Relaxed surfaces of LiTiW3N16Si8 (P63/mmc)

Miller indices refer to the conventional cell with roughly a = 5.8 Å, c = 20.9 Å. A slab's termination, or an adsorbate's site, needn't be the most stable one. Unless it was free, the lattice is the bulk crystal's, which may come from another functional.

A (0001) slab (4 Li, 64 N, 32 Si, 4 Ti and 12 W atoms), relaxed in r2SCAN:
116
Lattice="5.7844 0 0 0 10.0189 0 0 0 35.7146" pbc="T T F"
Li 0 0.004 7.658
N 0 1.631 9.068
N 2.892 1.661 9.111
N 1.446 4.166 9.086
N 4.339 4.166 9.086
N 0 6.681 9.097
N 2.892 6.681 9.078
N 1.419 9.201 9.061
N 4.365 9.201 9.061
Si 0 3.342 9.612
Si 2.892 3.346 9.649
Si 1.448 5.836 9.638
Si 4.336 5.836 9.638
Si 2.892 8.341 9.601
Si 1.463 0.845 9.708
Si 4.321 0.845 9.708
Si 0 8.317 9.698
N 0 3.32 11.344
N 2.892 8.363 11.331
N 1.435 0.826 11.393
N 4.35 0.826 11.393
N 2.892 3.345 11.366
N 1.46 5.833 11.357
N 4.325 5.833 11.357
N 0 8.366 11.384
W 0 1.666 12.63
Ti 2.892 1.67 12.623
W 1.45 4.172 12.606
W 4.335 4.172 12.606
Ti 0 6.673 12.6
W 2.892 6.673 12.601
W 1.447 9.182 12.624
W 4.338 9.182 12.624
N 2.892 3.355 13.848
N 1.46 5.834 13.838
N 4.325 5.834 13.838
N 1.435 0.824 13.861
N 4.35 0.824 13.861
N 0 3.34 13.904
N 2.892 8.343 13.904
N 0 8.356 13.852
Si 2.892 3.327 15.548
Si 1.436 5.846 15.538
Si 4.348 5.846 15.538
Si 0 8.334 15.55
Si 1.456 0.838 15.559
Si 4.329 0.838 15.559
Si 0 3.338 15.642
Si 2.892 8.345 15.643
N 2.892 1.67 16.118
N 0 6.674 16.104
N 0 1.646 16.166
N 1.467 4.186 16.156
N 4.317 4.186 16.156
N 2.892 6.65 16.153
N 1.425 9.191 16.164
N 4.359 9.191 16.164
Li 2.892 5.03 17.846
Li 0 9.999 17.868
N 2.892 3.364 19.548
N 1.425 0.823 19.559
N 4.359 0.823 19.559
N 0 3.34 19.597
N 1.467 5.837 19.551
N 4.318 5.837 19.551
N 0 8.379 19.562
N 2.892 8.355 19.61
Si 2.892 1.671 20.072
Si 0 6.684 20.072
Si 0 1.682 20.167
Si 1.437 4.171 20.155
Si 4.348 4.171 20.155
Si 2.892 6.695 20.165
Si 1.456 9.182 20.177
Si 4.328 9.182 20.177
N 2.892 1.669 21.811
N 0 6.686 21.811
N 0 1.654 21.867
N 1.457 4.185 21.854
N 4.327 4.185 21.854
N 2.892 6.672 21.863
N 1.433 9.194 21.877
N 4.352 9.194 21.877
W 1.443 0.838 23.108
W 4.342 0.838 23.108
Ti 0 3.339 23.091
W 2.892 3.343 23.085
W 1.446 5.846 23.091
W 4.339 5.846 23.091
W 0 8.355 23.114
Ti 2.892 8.355 23.115
N 0 1.664 24.348
N 1.458 4.183 24.322
N 4.327 4.183 24.322
N 2.892 6.662 24.331
N 2.892 1.69 24.37
N 0 6.665 24.383
N 1.432 9.196 24.358
N 4.352 9.196 24.358
Si 1.429 4.164 26.006
Si 4.356 4.164 26.006
Si 2.892 6.712 26.017
Si 0 1.663 26.065
Si 2.892 1.668 26.102
Si 0 6.687 26.113
Si 1.444 9.192 26.077
Si 4.34 9.192 26.077
N 1.446 0.844 26.629
N 4.338 0.844 26.629
N 0 3.349 26.603
N 2.892 3.379 26.646
N 0 8.347 26.637
N 2.892 8.348 26.618
N 1.473 5.827 26.654
N 4.312 5.827 26.654
Li 2.892 5.006 28.056

A (10-10) slab (6 Li, 96 N, 48 Si, 6 Ti and 18 W atoms), relaxed in r2SCAN:
174
Lattice="5.7844 0 0 0 20.9746 0 0 0 28.1209" pbc="T T F"
Si 2.892 12.774 7.316
Si 2.892 18.688 7.316
N 0 1.728 7.37
Ti 0 5.244 7.445
N 0 8.76 7.37
N 0 14.445 7.425
N 0 17.017 7.425
N 2.892 1.57 7.5
W 2.892 5.244 7.473
N 2.892 8.917 7.5
N 2.892 14.475 7.465
N 2.892 16.987 7.465
Si 0 12.812 7.68
Si 0 18.649 7.68
Si 1.437 2.152 8.032
Si 4.347 2.152 8.032
N 1.488 3.987 8.048
N 4.297 3.987 8.048
N 1.488 6.5 8.048
N 4.297 6.5 8.048
Si 1.437 8.336 8.032
Si 4.347 8.336 8.032
W 1.475 15.731 8.159
W 4.309 15.731 8.159
N 1.472 12.178 8.317
N 4.312 12.178 8.317
N 1.472 19.284 8.317
N 4.312 19.284 8.317
Li 2.892 0.074 8.822
Li 2.892 10.413 8.822
W 1.411 5.244 9.799
W 4.373 5.244 9.799
N 1.457 1.729 9.851
N 4.328 1.729 9.851
N 1.457 8.758 9.851
N 4.328 8.758 9.851
N 1.459 14.519 9.879
N 4.326 14.519 9.879
N 1.459 16.943 9.879
N 4.326 16.943 9.879
Si 1.454 12.8 9.967
Si 4.331 12.8 9.967
Si 1.454 18.662 9.967
Si 4.331 18.662 9.967
Si 0 2.187 10.627
Si 2.892 2.283 10.624
N 2.892 4.027 10.598
N 2.892 6.46 10.598
Si 2.892 8.204 10.624
Si 0 8.3 10.627
N 0 3.981 10.657
N 0 6.507 10.657
Ti 0 15.731 10.729
W 2.892 15.731 10.749
N 2.892 12.224 10.792
N 0 12.274 10.799
N 0 19.188 10.799
N 2.892 19.238 10.792
N 2.892 1.784 12.328
W 0 5.244 12.335
Ti 2.892 5.244 12.304
N 2.892 8.703 12.328
N 0 1.722 12.36
N 0 8.765 12.36
N 2.892 14.461 12.434
N 2.892 17.001 12.434
Si 2.892 12.712 12.47
Si 0 12.804 12.452
N 0 14.509 12.456
N 0 16.952 12.456
Si 0 18.658 12.452
Si 2.892 18.749 12.47
Si 1.455 2.308 13.14
Si 4.33 2.308 13.14
Si 1.455 8.18 13.14
Si 4.33 8.18 13.14
N 1.433 4.019 13.173
N 4.351 4.019 13.173
N 1.433 6.468 13.173
N 4.351 6.468 13.173
N 1.425 12.206 13.307
N 4.359 12.206 13.307
W 1.439 15.731 13.28
W 4.345 15.731 13.28
N 1.425 19.256 13.307
N 4.359 19.256 13.307
Li 0 0 14.06
Li 0 10.487 14.06
N 1.425 1.719 14.814
N 4.359 1.719 14.814
W 1.439 5.244 14.841
W 4.345 5.244 14.841
N 1.425 8.769 14.814
N 4.359 8.769 14.814
N 1.433 14.507 14.947
N 4.351 14.507 14.947
N 1.433 16.955 14.947
N 4.351 16.955 14.947
Si 1.455 12.795 14.981
Si 4.33 12.795 14.981
Si 1.455 18.667 14.981
Si 4.33 18.667 14.981
Si 2.892 2.225 15.651
Si 0 2.317 15.668
N 0 4.022 15.665
N 2.892 3.973 15.687
N 0 6.465 15.665
N 2.892 6.514 15.687
Si 0 8.17 15.668
Si 2.892 8.262 15.651
N 0 12.21 15.761
N 2.892 12.271 15.793
W 0 15.731 15.786
Ti 2.892 15.731 15.816
N 2.892 19.191 15.793
N 0 19.252 15.761
N 2.892 1.736 17.329
N 0 1.787 17.322
N 0 8.7 17.322
N 2.892 8.751 17.329
Ti 0 5.244 17.391
W 2.892 5.244 17.372
Si 0 12.674 17.494
Si 2.892 12.771 17.497
N 0 14.468 17.464
N 2.892 14.514 17.523
N 2.892 16.948 17.523
N 0 16.994 17.464
Si 2.892 18.691 17.497
Si 0 18.788 17.494
Si 1.454 2.313 18.154
Si 4.331 2.313 18.154
N 1.459 4.032 18.242
N 4.326 4.032 18.242
N 1.459 6.456 18.242
N 4.326 6.456 18.242
Si 1.454 8.175 18.154
Si 4.331 8.175 18.154
N 1.457 12.216 18.27
N 4.328 12.216 18.27
W 1.411 15.731 18.322
W 4.373 15.731 18.322
N 1.457 19.246 18.27
N 4.328 19.246 18.27
Li 2.892 10.561 19.299
Li 2.892 20.901 19.299
N 1.472 1.691 19.803
N 4.312 1.691 19.803
N 1.472 8.797 19.803
N 4.312 8.797 19.803
W 1.475 5.244 19.962
W 4.309 5.244 19.962
Si 1.437 12.639 20.089
Si 4.347 12.639 20.089
N 1.488 14.474 20.073
N 4.297 14.474 20.073
N 1.488 16.988 20.073
N 4.297 16.988 20.073
Si 1.437 18.823 20.089
Si 4.347 18.823 20.089
Si 0 2.325 20.441
Si 0 8.162 20.441
N 2.892 12.058 20.621
W 2.892 15.731 20.648
N 2.892 19.404 20.621
N 0 3.958 20.696
N 2.892 3.988 20.656
N 0 6.529 20.696
N 2.892 6.499 20.656
Ti 0 15.731 20.675
Si 2.892 2.287 20.805
Si 2.892 8.201 20.805
N 0 12.215 20.751
N 0 19.247 20.751

A (11-22) slab (8 Li, 128 N, 64 Si, 8 Ti and 24 W atoms), relaxed in r2SCAN with the first 92 atoms held:
232
Lattice="10.0189 0 0 0 21.7576 0 0 0 26.4031" pbc="T T F"
W 4.175 3.132 11.121
W 9.185 3.133 11.119
Li 0 8.572 11.12
W 0.834 14.011 11.121
W 5.844 14.012 11.119
Li 5.009 19.451 11.12
N 0.828 4.327 11.437
N 4.182 15.206 11.437
N 5.837 4.32 11.461
N 9.191 15.199 11.461
N 8.373 10.21 11.572
N 3.34 10.256 11.585
N 1.67 21.135 11.585
N 6.655 21.089 11.572
Si 6.679 10.709 11.71
Si 1.681 10.799 11.734
Si 8.349 21.588 11.71
Si 3.328 21.677 11.734
Si 0.841 5.959 11.91
Si 5.85 5.964 11.891
Si 4.169 16.837 11.91
Si 9.178 16.843 11.891
N 9.196 6.555 12.043
N 5.832 17.434 12.043
N 4.186 6.544 12.083
N 0.823 17.423 12.083
N 8.349 1.507 12.172
N 3.354 1.558 12.186
N 1.655 12.436 12.186
N 6.679 12.385 12.172
Ti 1.67 2.748 12.514
W 6.678 2.748 12.514
Ti 3.34 13.627 12.514
W 8.35 13.627 12.514
N 3.354 3.939 12.843
N 1.655 14.818 12.843
N 8.349 3.99 12.857
N 0.823 9.831 12.946
N 6.679 14.869 12.857
N 4.186 20.71 12.946
N 5.832 9.82 12.986
N 9.196 20.699 12.986
Si 4.169 10.417 13.119
Si 9.178 10.411 13.138
Si 0.841 21.295 13.119
Si 5.85 21.29 13.138
Si 3.328 5.577 13.295
Si 8.349 5.666 13.319
Si 1.681 16.456 13.295
Si 6.679 16.545 13.319
N 1.67 6.119 13.444
N 3.34 16.998 13.444
N 6.655 6.166 13.457
N 8.373 17.044 13.457
N 0.828 1.17 13.592
N 5.837 1.176 13.568
N 4.182 12.049 13.592
N 9.191 12.055 13.568
W 4.175 2.364 13.908
W 9.185 2.364 13.91
Li 5.009 7.803 13.909
W 0.834 13.243 13.908
W 5.844 13.242 13.91
Li 0 18.682 13.909
N 0.828 3.551 14.249
N 5.837 3.558 14.225
N 4.182 14.43 14.249
N 9.191 14.437 14.225
N 3.363 9.441 14.36
N 8.349 9.487 14.373
N 1.646 20.32 14.36
N 6.679 20.366 14.373
Si 1.67 9.94 14.498
Si 6.69 10.03 14.523
Si 3.34 20.819 14.498
Si 8.338 20.908 14.523
Si 0.841 5.195 14.679
Si 5.85 5.19 14.698
Si 4.169 16.074 14.679
Si 9.178 16.069 14.698
N 4.186 5.787 14.831
N 0.823 16.665 14.831
N 9.196 5.776 14.871
N 5.832 16.654 14.871
N 3.34 0.738 14.96
N 8.364 0.789 14.974
N 1.67 11.617 14.96
N 6.665 11.667 14.974
W 1.669 1.979 15.303
Ti 6.679 1.979 15.303
W 3.341 12.858 15.303
Ti 8.349 12.858 15.303
N 9.293 0.222 7.512
N 4.17 0.308 7.464
N 5.735 11.101 7.512
N 0.839 11.187 7.464
Si 0.674 1.019 7.778
Si 5.607 1.011 7.768
N 0.872 2.672 7.84
N 5.781 2.664 7.83
Si 4.335 11.898 7.778
Si 9.421 11.89 7.768
N 9.247 13.543 7.83
N 4.137 13.551 7.84
W 4.354 3.842 8.421
W 9.442 3.869 8.415
W 0.656 14.72 8.421
W 5.586 14.748 8.415
N 5.816 5.147 8.508
N 0.873 5.19 8.516
N 9.212 16.026 8.508
N 4.136 16.069 8.516
Li 4.569 9.238 8.61
Li 0.44 20.116 8.61
N 1.675 0.076 8.847
N 6.691 0.144 8.809
N 3.335 10.954 8.847
N 8.337 11.023 8.809
Si 3.363 0.544 8.892
Si 8.367 0.608 8.866
Si 1.647 11.423 8.892
Si 6.661 11.487 8.866
N 8.402 2.327 9.281
Si 5.651 6.583 9.295
Si 0.68 6.664 9.273
N 6.626 13.206 9.281
Si 4.33 17.543 9.273
Si 9.378 17.462 9.295
N 3.35 2.272 9.379
N 4.228 7.417 9.359
N 1.659 13.151 9.379
N 0.781 18.296 9.359
N 9.266 7.43 9.455
N 5.762 18.309 9.455
W 1.769 3.552 9.621
W 3.24 14.431 9.621
Ti 6.724 3.511 9.659
Ti 8.305 14.39 9.659
N 8.405 4.736 9.947
N 6.624 15.615 9.947
N 3.364 4.777 10.043
N 1.645 15.656 10.043
N 0.824 10.588 10.241
N 5.834 10.616 10.207
N 4.185 21.466 10.241
N 9.195 21.495 10.207
Si 5.848 0.277 10.345
Si 9.18 11.156 10.345
Si 0.829 0.309 10.393
Si 4.181 11.188 10.393
Si 8.375 6.42 10.458
Si 3.364 6.51 10.5
Si 6.653 17.299 10.458
Si 1.645 17.389 10.5
N 6.695 6.852 10.64
N 8.333 17.731 10.64
N 0.852 1.977 10.737
N 1.679 6.927 10.676
N 4.158 12.856 10.737
N 3.33 17.806 10.676
N 5.852 1.943 10.771
N 9.177 12.822 10.771
N 3.352 3.184 15.64
N 1.658 14.063 15.64
N 8.378 3.157 15.654
N 5.814 9.08 15.715
N 6.65 14.036 15.654
N 9.214 19.959 15.715
N 0.823 9.071 15.759
N 4.186 19.95 15.759
Si 8.354 4.829 16.038
Si 9.169 9.501 15.955
Si 4.146 9.584 15.982
Si 6.674 15.708 16.038
Si 5.86 20.38 15.955
Si 0.864 20.463 15.982
Si 3.334 4.905 16.084
Si 1.676 15.783 16.084
N 1.663 5.336 16.195
N 6.691 5.356 16.2
N 3.347 16.215 16.195
N 8.337 16.235 16.2
N 5.849 0.324 16.447
N 0.819 0.405 16.426
N 9.179 11.203 16.447
N 4.191 11.283 16.426
W 9.215 1.592 16.721
W 5.813 12.471 16.721
W 4.219 1.57 16.757
W 0.791 12.449 16.757
N 0.813 2.773 17.081
N 5.845 2.799 17.132
N 8.275 8.579 17.082
N 3.333 8.66 17.095
Si 1.868 9.373 17.122
Si 6.83 9.365 17.094
N 4.197 13.652 17.081
N 9.183 13.678 17.132
N 1.676 19.539 17.095
N 6.754 19.458 17.082
Si 8.199 20.244 17.094
Si 3.142 20.252 17.122
Si 0.862 4.494 17.538
Si 5.859 4.516 17.549
Si 4.148 15.373 17.538
Si 9.169 15.395 17.549
N 4.191 4.994 17.601
N 9.194 5.018 17.591
N 0.818 15.873 17.601
N 5.835 15.896 17.591
N 6.649 10.86 17.8
N 8.379 21.739 17.8
Li 8.054 6.769 17.891
N 1.6 10.823 17.866
Li 6.974 17.648 17.891
N 3.41 21.702 17.866
W 6.786 1.232 17.977
W 8.243 12.111 17.977
Ti 1.963 1.233 18.068
Ti 3.046 12.112 18.068
N 3.412 2.429 18.539
N 8.358 2.404 18.488
N 1.598 13.308 18.539
N 6.67 13.283 18.488
Si 3.142 4.059 18.623
Si 8.17 4.051 18.612
Si 1.868 14.938 18.623
Si 6.858 14.93 18.612
N 6.789 4.869 18.909
N 8.239 15.748 18.909
N 1.685 4.701 18.971
N 3.325 15.58 18.971

A (10-11) slab (6 Li, 96 N, 48 Si, 6 Ti and 18 W atoms), relaxed in r2SCAN with the first 70 atoms held:
174
Lattice="5.7844 0 0 2.8922 21.5645 0 0 0 29.3804" pbc="T T F"
N 2.892 4.753 11.703
N 5.784 4.801 11.73
Si 2.892 6.4 12.123
Si 5.784 6.493 12.134
N 5.784 21.324 12.242
N 4.318 17.776 12.266
N 7.251 17.776 12.266
N 2.892 21.272 12.254
Si 4.348 11.088 12.379
Si 7.221 11.088 12.379
N 4.326 12.743 12.761
N 7.243 12.743 12.761
N 2.892 10.307 13.02
Ti 2.892 3.161 13.055
W 5.784 3.16 13.056
N 5.784 10.348 13.054
Si 1.456 0.114 13.18
Si 4.329 0.114 13.18
N 4.326 15.146 13.335
N 7.243 15.146 13.335
Li 2.892 19.237 13.461
N 1.433 1.764 13.587
N 4.351 1.764 13.587
Si 4.348 16.796 13.742
Si 7.221 16.796 13.742
N 2.892 6.562 13.867
N 5.784 6.603 13.901
W 2.892 13.749 13.866
Ti 5.784 13.749 13.867
N 1.433 4.166 14.161
N 4.351 4.166 14.161
Si 1.456 5.822 14.543
Si 4.329 5.822 14.543
N 2.892 17.202 14.667
N 5.784 17.15 14.679
N 4.318 20.698 14.656
N 7.251 20.698 14.656
Si 2.892 10.417 14.788
Si 5.784 10.51 14.798
N 2.892 12.108 15.192
N 5.784 12.156 15.218
W 1.445 2.579 15.49
W 4.339 2.579 15.49
N 1.425 9.717 15.491
N 4.359 9.717 15.491
Si 5.784 21.005 15.6
Si 2.892 21.093 15.632
N 2.892 14.614 15.79
N 5.784 14.559 15.792
Li 5.784 7.873 15.897
N 2.892 1.132 16.004
N 5.784 1.187 16.002
Si 5.784 16.218 16.162
Si 2.892 16.305 16.194
N 1.425 6.03 16.303
N 4.359 6.03 16.303
W 4.339 13.167 16.304
W 7.229 13.167 16.304
N 2.892 3.638 16.602
N 5.784 3.59 16.576
Si 5.784 5.236 16.995
Si 2.892 5.329 17.006
N 4.359 16.612 17.138
N 7.21 16.612 17.138
N 5.784 20.108 17.127
N 2.892 20.16 17.115
Si 1.456 9.924 17.251
Si 4.329 9.924 17.251
N 4.351 11.58 17.633
N 7.218 11.58 17.633
N 5.784 0.91 7.439
N 2.892 0.694 7.533
Si 4.35 12.325 7.739
Si 7.218 12.325 7.739
N 4.365 13.941 7.816
N 7.204 13.941 7.816
Si 1.441 1.162 8.171
Si 4.344 1.162 8.171
N 2.892 11.501 8.176
N 5.784 11.464 8.194
W 2.892 4.303 8.348
Ti 5.784 4.303 8.324
N 4.379 16.362 8.512
N 7.19 16.362 8.512
N 1.492 2.943 8.613
N 4.293 2.943 8.613
Li 5.784 20.58 8.678
Ti 2.892 15.006 8.826
W 5.784 15.004 8.855
Si 4.36 17.985 8.907
Si 7.209 17.985 8.907
N 5.784 7.736 9.079
N 1.49 5.386 9.199
N 4.295 5.386 9.199
N 2.892 7.877 9.256
Si 1.439 7.176 9.63
Si 4.345 7.176 9.63
N 1.463 0.322 9.84
N 4.322 0.322 9.84
N 2.892 18.363 9.815
N 5.784 18.43 9.875
Si 5.784 11.598 9.964
Si 2.892 11.665 9.964
N 5.784 13.337 10.271
N 2.892 13.353 10.282
W 1.412 3.757 10.614
W 4.372 3.757 10.614
N 4.324 10.917 10.632
N 7.245 10.917 10.632
Si 5.784 0.579 10.698
Si 2.892 0.688 10.738
N 2.892 15.731 10.859
N 5.784 15.766 10.874
Li 2.892 8.865 11.04
N 5.784 2.323 11.137
N 2.892 2.386 11.11
Si 2.892 17.4 11.276
Si 5.784 17.477 11.337
W 4.331 14.346 11.407
W 7.238 14.346 11.407
N 1.461 7.138 11.486
N 4.324 7.138 11.486
N 5.784 9.178 17.841
W 2.892 1.985 17.95
N 2.892 9.272 17.894
Ti 5.784 1.982 17.97
Si 4.342 20.502 18.05
Si 7.227 20.502 18.05
N 4.354 13.959 18.211
N 7.215 13.959 18.211
N 1.46 0.595 18.511
N 4.324 0.595 18.511
Li 5.784 17.969 18.514
Si 4.328 15.647 18.647
Si 7.24 15.647 18.647
N 5.784 5.346 18.725
N 2.892 5.395 18.748
Ti 2.892 12.587 18.716
W 5.784 12.573 18.732
N 1.459 2.955 19.088
N 4.326 2.955 19.088
Si 1.454 4.657 19.414
Si 4.331 4.657 19.414
N 2.892 15.936 19.511
N 5.784 16.05 19.477
N 4.365 19.497 19.504
N 7.204 19.497 19.504
Si 5.784 9.021 19.691
Si 2.892 9.192 19.69
N 5.784 10.887 20.119
N 1.483 8.457 20.206
N 4.302 8.457 20.206
N 2.892 10.915 20.297
Si 2.892 19.961 20.287
W 1.477 1.365 20.469
W 4.307 1.365 20.469
Si 5.784 19.855 20.617
N 5.784 13.441 20.691
N 5.784 21.545 20.846
Li 2.892 7.093 20.866
N 2.892 13.357 20.895
N 2.892 21.508 20.861
W 4.381 12.046 21.03
W 7.188 12.046 21.03
N 1.459 4.846 21.17
N 4.325 4.846 21.17
Si 2.892 15.244 21.213
Si 5.784 15.319 21.19
N 2.892 2.429 21.438
N 5.784 2.406 21.516
Si 5.784 4.049 21.587
N 4.341 15.535 21.909
N 7.228 15.535 21.909
Si 2.892 4.052 21.99

A (10-11) slab (6 Li, 96 N, 48 Si, 6 Ti and 18 W atoms), relaxed in r2SCAN with the first 68 atoms held:
174
Lattice="5.7844 0 0 2.8922 21.5645 0 0 0 29.2485" pbc="T T F"
N 2.892 4.753 11.703
N 5.784 4.801 11.73
Si 2.892 6.4 12.123
Si 5.784 6.493 12.134
N 5.784 21.324 12.242
N 4.318 17.776 12.266
N 7.251 17.776 12.266
N 2.892 21.272 12.254
Si 4.348 11.088 12.379
Si 7.221 11.088 12.379
N 4.326 12.743 12.761
N 7.243 12.743 12.761
N 2.892 10.307 13.02
Ti 2.892 3.161 13.055
W 5.784 3.16 13.056
N 5.784 10.348 13.054
Si 1.456 0.114 13.18
Si 4.329 0.114 13.18
N 4.326 15.146 13.335
N 7.243 15.146 13.335
Li 2.892 19.237 13.461
N 1.433 1.764 13.587
N 4.351 1.764 13.587
Si 4.348 16.796 13.742
Si 7.221 16.796 13.742
N 2.892 6.562 13.867
N 5.784 6.603 13.901
W 2.892 13.749 13.866
Ti 5.784 13.749 13.867
N 1.433 4.166 14.161
N 4.351 4.166 14.161
Si 1.456 5.822 14.543
Si 4.329 5.822 14.543
N 2.892 17.202 14.667
N 5.784 17.15 14.679
N 4.318 20.698 14.656
N 7.251 20.698 14.656
Si 2.892 10.417 14.788
Si 5.784 10.51 14.798
N 2.892 12.108 15.192
N 5.784 12.156 15.218
W 1.445 2.579 15.49
W 4.339 2.579 15.49
N 1.425 9.717 15.491
N 4.359 9.717 15.491
Si 5.784 21.005 15.6
Si 2.892 21.093 15.632
N 2.892 14.614 15.79
N 5.784 14.559 15.792
Li 5.784 7.873 15.897
N 2.892 1.132 16.004
N 5.784 1.187 16.002
Si 5.784 16.218 16.162
Si 2.892 16.305 16.194
N 1.425 6.03 16.303
N 4.359 6.03 16.303
W 4.339 13.167 16.304
W 7.229 13.167 16.304
N 2.892 3.638 16.602
N 5.784 3.59 16.576
Si 5.784 5.236 16.995
Si 2.892 5.329 17.006
N 4.359 16.612 17.138
N 7.21 16.612 17.138
N 5.784 20.108 17.127
N 2.892 20.16 17.115
Si 1.456 9.924 17.251
Si 4.329 9.924 17.251
Li 5.784 20.714 6.503
N 2.892 0.812 7.43
N 5.784 0.861 7.417
N 5.157 19.09 7.545
N 6.412 19.09 7.545
Si 4.357 12.378 7.714
Si 7.212 12.378 7.714
N 4.356 13.999 7.854
N 7.213 13.999 7.854
Si 1.436 1.119 8.181
Si 4.348 1.119 8.181
N 5.784 11.508 8.198
N 2.892 11.561 8.17
W 2.892 4.242 8.344
Ti 5.784 4.304 8.339
N 4.403 16.441 8.471
N 7.166 16.441 8.471
N 1.471 2.92 8.631
N 4.314 2.92 8.631
Ti 2.892 15.106 8.805
W 5.784 15.043 8.878
Si 4.425 18.062 8.934
Si 7.144 18.062 8.934
N 5.784 7.686 9.059
N 1.507 5.363 9.193
N 4.277 5.363 9.193
N 2.892 7.858 9.244
Si 1.444 7.15 9.623
Si 4.34 7.15 9.623
N 1.448 0.347 9.831
N 4.336 0.347 9.831
N 2.892 18.403 9.76
Si 5.784 11.617 9.957
Si 2.892 11.691 9.95
N 5.784 18.396 9.972
N 2.892 13.374 10.299
N 5.784 13.356 10.265
W 1.416 3.749 10.621
W 4.369 3.749 10.621
N 4.321 10.931 10.631
N 7.247 10.931 10.631
Si 2.892 0.643 10.705
Si 5.784 0.589 10.697
N 2.892 15.748 10.878
N 5.784 15.755 10.897
Li 2.892 8.887 10.992
N 2.892 2.371 11.108
N 5.784 2.332 11.151
Si 2.892 17.437 11.248
W 4.324 14.348 11.408
W 7.245 14.348 11.408
Si 5.784 17.461 11.36
N 1.46 7.132 11.481
N 4.324 7.132 11.481
N 4.358 11.609 17.653
N 7.21 11.609 17.653
N 5.784 9.182 17.837
W 2.892 1.984 17.949
Ti 5.784 1.988 17.947
N 2.892 9.284 17.895
Si 4.345 20.49 18.054
Si 7.224 20.49 18.054
N 4.35 13.974 18.221
N 7.219 13.974 18.221
N 1.458 0.592 18.508
N 4.327 0.592 18.508
Si 4.328 15.649 18.622
Si 7.241 15.649 18.622
Li 5.784 18.05 18.553
N 5.784 5.35 18.728
N 2.892 5.39 18.748
Ti 2.892 12.595 18.735
W 5.784 12.588 18.749
N 1.474 2.944 19.099
N 4.31 2.944 19.099
Si 1.434 4.648 19.408
Si 4.351 4.648 19.408
N 2.892 15.947 19.53
N 5.784 16.05 19.489
N 4.365 19.475 19.49
N 7.203 19.475 19.49
Si 5.784 9.032 19.688
Si 2.892 9.214 19.696
N 5.784 10.883 20.089
N 1.483 8.467 20.203
N 4.301 8.467 20.203
Si 2.892 19.96 20.198
N 2.892 10.926 20.277
W 1.475 1.323 20.47
W 4.309 1.323 20.47
Li 2.892 7.079 20.792
N 5.784 13.494 20.785
Si 5.784 19.769 20.76
N 2.892 13.399 20.935
N 2.892 21.469 20.861
N 5.784 21.511 20.86
W 4.405 12.019 21.054
W 7.164 12.019 21.054
Si 5.784 15.271 21.139
N 1.46 4.824 21.17
N 4.324 4.824 21.17
Si 2.892 15.183 21.172
N 5.784 2.4 21.372
Si 2.892 3.98 21.523
N 2.892 2.352 21.564
Si 5.784 4.024 21.955
